Relaxed surfaces of PtNa3O4 (P2/c)

Miller indices refer to the conventional cell with roughly a = 5.7 Å, b = 6.5 Å, c = 5.3 Å, beta = 109.5°. A slab's termination, or an adsorbate's site, needn't be the most stable one. Unless it was free, the lattice is the bulk crystal's, which may come from another functional.

A (010) slab (24 Na, 32 O and 8 Pt atoms), relaxed in r2SCAN:
64
Lattice="5.4726 0 0 -1.6863 10.5962 0 0 0 26.177" pbc="T T F"
Na 4.104 0 7.444
Na 0.525 5.298 7.444
Na 2.315 2.649 7.668
Na -1.265 7.947 7.668
O 0.596 1.158 7.766
O 4.033 4.14 7.766
O 2.489 6.456 7.766
O 0.454 9.438 7.766
Pt 1.368 0 9.101
Na -0.422 2.649 9.099
Pt 3.261 5.298 9.101
Na 1.472 7.947 9.099
O 3.126 1.061 9.185
O 1.503 4.237 9.185
O -0.453 6.359 9.185
O 3.396 9.535 9.185
O 0.385 1.064 10.575
O 4.245 4.234 10.575
O 2.278 6.362 10.575
O 0.665 9.532 10.575
Pt 4.104 0 10.661
Na 2.315 2.649 10.667
Pt 0.525 5.298 10.661
Na -1.265 7.947 10.667
O 3.339 1.179 12.004
O 1.291 4.12 12.004
O -0.241 6.477 12.004
O 3.184 9.418 12.004
Na 1.368 0 12.35
Na -0.422 2.649 12.313
Na 3.261 5.298 12.35
Na 1.472 7.947 12.313
Na 4.104 0 13.827
Na 0.525 5.298 13.827
Na 2.315 2.649 13.864
Na -1.265 7.947 13.864
O 0.603 1.179 14.173
O 4.027 4.12 14.173
O 2.496 6.477 14.173
O 0.447 9.418 14.173
Pt 1.368 0 15.516
Na -0.422 2.649 15.51
Pt 3.261 5.298 15.516
Na 1.472 7.947 15.51
O 3.121 1.064 15.602
O 1.508 4.234 15.602
O -0.458 6.362 15.602
O 3.402 9.532 15.602
O 0.39 1.061 16.992
O 4.239 4.237 16.992
O 2.283 6.359 16.992
O 0.66 9.535 16.992
Pt 4.104 0 17.076
Na 2.315 2.649 17.078
Pt 0.525 5.298 17.076
Na -1.265 7.947 17.078
O 3.333 1.158 18.411
O 1.297 4.14 18.411
O -0.247 6.456 18.411
O 3.19 9.438 18.411
Na -0.422 2.649 18.509
Na 1.472 7.947 18.509
Na 1.368 0 18.733
Na 3.261 5.298 18.733

A (10-1) slab (36 Na, 48 O and 12 Pt atoms), relaxed in r2SCAN:
96
Lattice="9.0539 0 0 -0.0231 9.0539 0 0 0 26.598" pbc="T T F"
O 2.609 3.326 7.519
O 6.416 3.346 7.539
O 1.877 7.873 7.539
O 7.124 7.853 7.519
Na 2.252 1.076 7.577
Na 6.79 1.075 7.568
O 4.513 1.36 7.605
Na -0.005 3.346 7.551
Na 2.252 5.601 7.568
Na 6.767 5.603 7.577
O 9.028 5.887 7.605
Na 4.511 7.873 7.551
Pt 4.509 3.298 7.786
Pt 9.025 7.824 7.787
O -0.002 0.872 7.886
O 4.513 5.399 7.886
O 4.539 3.578 9.733
O 0 8.105 9.733
O 0.02 3.038 9.832
O 4.535 7.565 9.832
Na 4.551 0.938 9.879
O 7.079 1.032 9.913
Pt 9.048 1.088 9.91
Na 6.823 3.294 9.91
Na 0.013 5.465 9.879
O 2.54 5.559 9.913
Pt 4.509 5.615 9.91
Na 2.284 7.821 9.91
Na 2.244 3.319 9.956
Na 6.759 7.846 9.956
O 2.042 1.05 10.119
O 6.557 5.577 10.119
O 0.133 1.112 11.961
O 4.648 5.639 11.961
O 4.126 1.119 12.12
O 8.642 5.646 12.12
Pt 2.172 1.075 12.163
Na 6.665 1.104 12.158
Na 4.413 3.349 12.232
Na 8.923 3.369 12.17
O 6.638 3.65 12.19
Na 2.126 5.631 12.158
Pt 6.688 5.602 12.163
Na 4.384 7.896 12.17
Na 8.929 7.876 12.232
O 2.099 8.177 12.19
O 2.142 3.118 12.388
O 6.657 7.645 12.388
O 2.185 1.22 14.21
O 6.701 5.747 14.21
O 6.744 0.688 14.408
Na 4.459 0.969 14.428
Na 8.968 0.989 14.366
Na 6.717 3.234 14.44
Pt 2.155 3.263 14.435
O 2.205 5.215 14.408
Na 4.429 5.516 14.366
Na 8.974 5.496 14.428
Na 2.178 7.761 14.44
Pt 6.67 7.79 14.435
O 0.201 3.22 14.478
O 4.716 7.747 14.478
O 4.194 3.226 14.637
O 8.71 7.753 14.637
O 2.285 3.288 16.479
O 6.801 7.815 16.479
Na 2.084 1.019 16.642
Na 6.599 5.546 16.642
Na 6.558 1.044 16.688
Pt 4.333 3.25 16.688
O 6.302 3.306 16.685
Na 8.83 3.4 16.719
Na 2.02 5.571 16.688
O 1.764 7.833 16.685
Pt 8.849 7.777 16.688
Na 4.291 7.928 16.719
O 4.307 1.3 16.766
O 8.823 5.827 16.766
O 8.843 0.761 16.865
O 4.304 5.288 16.865
O 4.329 3.466 18.712
O 8.845 7.993 18.712
Pt 8.872 1.041 18.811
Pt 4.334 5.568 18.812
Na 4.332 0.993 19.047
O 8.869 2.978 18.993
Na 2.076 3.263 19.021
Na 6.591 3.264 19.03
Na 8.848 5.519 19.047
O 4.33 7.505 18.993
Na 2.053 7.791 19.03
Na 6.591 7.79 19.021
O 1.718 1.012 19.079
O 6.966 0.992 19.059
O 2.427 5.519 19.059
O 6.234 5.539 19.079

A (011) slab (36 Na, 48 O and 12 Pt atoms), relaxed in r2SCAN:
96
Lattice="9.0539 0 0 4.3503 10.2221 0 0 0 26.024" pbc="T T F"
Na 3.317 2.106 7.457
Na 7.836 2.112 7.456
Na 5.484 7.223 7.456
Na 10.019 7.217 7.457
O 5.606 2.416 7.58
O 3.254 7.527 7.58
O 1.018 1.909 7.787
O 7.72 7.02 7.787
O 3.689 4.159 8.4
O 10.391 9.27 8.4
Na 10.144 4.036 8.539
O 7.568 4.317 8.537
Na 7.793 9.147 8.539
O 5.216 9.428 8.537
Pt 5.586 4.038 8.623
Pt 12.288 9.149 8.623
O 8.09 0.836 9.458
O 3.038 0.947 9.46
Pt 1.064 0.998 9.49
Na 5.59 1.009 9.456
O 5.739 5.947 9.458
Na 3.238 6.12 9.456
Pt 7.766 6.109 9.49
O 9.74 6.058 9.46
O 5.637 3.187 10.338
O 12.339 8.298 10.338
Na 3.349 3.041 10.468
Na 7.893 3.055 10.49
Na 5.541 8.166 10.49
Na 10.051 8.152 10.468
O 10.158 2.745 10.561
O 7.806 7.856 10.561
O 1.071 0.26 11.43
O 7.774 5.371 11.43
Na 10.042 5.093 11.511
Na 7.69 10.204 11.511
Na 5.487 5.104 11.578
Na 12.189 10.215 11.578
O 3.208 4.939 11.807
O 9.91 10.05 11.807
Pt 1.08 2.015 12.492
Na 5.611 1.993 12.523
O 8.183 2.07 12.475
Na 3.259 7.104 12.523
Pt 7.782 7.127 12.492
O 5.831 7.181 12.475
O 3.115 2.214 12.577
O 9.817 7.325 12.577
O 10.266 3.832 13.447
O 7.915 8.943 13.447
Pt 3.248 4.03 13.532
O 5.198 3.975 13.549
Na 7.77 4.052 13.501
Pt 9.95 9.141 13.532
O 11.901 9.086 13.549
Na 5.419 9.163 13.501
O 1.119 1.107 14.217
O 7.821 6.218 14.217
Na 7.895 0.941 14.446
Na 5.543 6.052 14.446
Na 3.339 0.952 14.513
Na 10.041 6.063 14.513
O 5.608 0.675 14.594
O 3.256 5.786 14.594
Na 5.488 2.99 15.534
O 3.223 3.3 15.463
Na 12.19 8.101 15.534
O 9.925 8.411 15.463
Na 10.033 3.005 15.556
Na 7.681 8.116 15.556
O 7.744 2.858 15.686
O 5.392 7.969 15.686
Pt 3.263 5.048 16.534
Pt 9.965 10.159 16.534
O 7.642 0.098 16.566
Na 7.792 5.036 16.568
O 10.343 5.098 16.564
O 5.291 5.209 16.566
Na 5.44 10.147 16.568
O 7.991 10.209 16.564
Pt 7.795 2.008 17.401
Pt 5.443 7.119 17.401
O 5.813 1.728 17.487
Na 3.237 2.009 17.485
O 3.462 6.839 17.487
Na 9.939 7.12 17.485
O 9.693 1.886 17.624
O 7.341 6.997 17.624
O 3.31 4.136 18.237
O 10.012 9.247 18.237
O 7.775 3.63 18.444
O 5.423 8.741 18.444
Na 5.545 3.933 18.568
Na 10.064 3.939 18.567
Na 7.712 9.05 18.567
Na 12.247 9.044 18.568

A (021) slab (48 Na, 64 O and 16 Pt atoms), relaxed in r2SCAN:
128
Lattice="11.2523 0 0 1.9432 12.1378 0 0 0 26.4047" pbc="T T F"
O 4.146 1.115 7.505
O 9.772 1.114 7.505
Na 2.153 2.146 7.755
Na 7.78 2.146 7.755
Na 4.991 11.341 7.752
Na 10.617 11.341 7.752
O 3.71 9.663 8.406
O 9.336 9.663 8.406
O 5.919 3.084 8.529
O 11.545 3.084 8.529
O 1.039 0.302 8.596
O 6.665 0.302 8.596
Pt 5.08 1.452 9.11
Pt 10.706 1.452 9.11
Na 4.251 4.49 9.059
Na 9.877 4.49 9.059
Na 3.161 7.637 9.155
Na 8.788 7.636 9.155
Pt 2.331 10.61 9.306
Pt 7.957 10.61 9.306
O 1.431 8.929 9.714
O 7.057 8.929 9.714
O 6.333 11.697 9.712
O 11.959 11.697 9.712
O 3.511 2.546 9.854
O 9.137 2.546 9.854
O 2.565 5.674 10.048
O 8.191 5.674 10.048
Na 1.409 3.738 10.404
Na 7.035 3.738 10.404
Na 2.31 0.711 10.469
Na 7.936 0.711 10.469
Na 5.124 9.682 10.514
Na 10.751 9.682 10.514
Na 6.264 6.818 10.587
Na 11.89 6.818 10.587
O 5.78 1.8 11.01
O 11.406 1.8 11.01
O 3.232 10.905 10.965
O 8.859 10.905 10.965
O 4.93 4.751 11.206
O 10.556 4.751 11.206
O 4.201 7.572 11.243
O 9.827 7.572 11.243
Pt 4.226 2.884 11.774
Pt 9.852 2.884 11.774
Pt 3.349 5.894 11.838
Pt 8.975 5.895 11.838
Na 2.388 8.943 11.862
Na 8.014 8.943 11.862
Na 7.045 11.934 11.946
Na 12.671 11.934 11.946
O 3.367 1.223 12.365
O 8.993 1.223 12.365
O 2.651 4.043 12.368
O 8.278 4.043 12.368
O 1.745 6.909 12.634
O 7.371 6.909 12.634
O 6.252 10.017 12.896
O 11.878 10.017 12.896
Na 1.403 1.992 13.154
Na 7.029 1.992 13.154
Na 6.157 5.052 13.161
Na 11.783 5.052 13.161
Na 5.197 8.077 13.244
Na 10.823 8.077 13.244
Na 4.325 11.137 13.251
Na 9.951 11.137 13.251
O 5.102 3.112 13.509
O 10.728 3.112 13.508
O 3.983 6.22 13.77
O 9.609 6.22 13.77
O 3.076 9.085 14.037
O 8.703 9.085 14.037
O 2.361 11.905 14.039
O 7.987 11.905 14.039
Na 4.309 1.194 14.459
Na 9.936 1.194 14.459
Na 3.34 4.185 14.542
Na 8.966 4.185 14.542
Pt 2.379 7.234 14.567
Pt 8.005 7.234 14.567
Pt 7.128 10.244 14.631
Pt 12.754 10.244 14.631
O 1.527 5.557 15.162
O 7.153 5.557 15.161
O 6.424 8.378 15.199
O 12.05 8.378 15.199
O 2.496 2.223 15.44
O 8.122 2.223 15.44
O 5.574 11.328 15.394
O 11.201 11.329 15.394
Na 5.09 6.311 15.817
Na 10.716 6.311 15.817
Na 1.475 0.28 15.936
Na 7.101 0.28 15.936
Na 0.603 3.446 15.891
Na 6.23 3.446 15.891
Na 4.319 9.391 16
Na 9.945 9.391 16
O 3.163 7.454 16.357
O 8.789 7.454 16.357
O 2.217 10.582 16.551
O 7.843 10.582 16.551
O 5.021 1.431 16.693
O 10.647 1.431 16.693
O 4.297 4.2 16.691
O 9.923 4.2 16.691
Pt 3.397 2.519 17.099
Pt 9.023 2.519 17.099
Na 2.566 5.492 17.249
Na 8.193 5.492 17.249
Na 1.477 8.638 17.346
Na 7.103 8.638 17.346
Pt 6.274 11.676 17.295
Pt 11.9 11.676 17.295
O 2.746 0.689 17.809
O 8.372 0.689 17.809
O 5.435 10.044 17.876
O 11.061 10.044 17.876
O 2.018 3.466 17.998
O 7.644 3.466 17.998
Na 3.574 10.982 18.65
Na 9.201 10.982 18.649
Na 0.737 1.788 18.653
Na 6.363 1.788 18.653
O 7.208 12.014 18.9
O 12.834 12.014 18.9
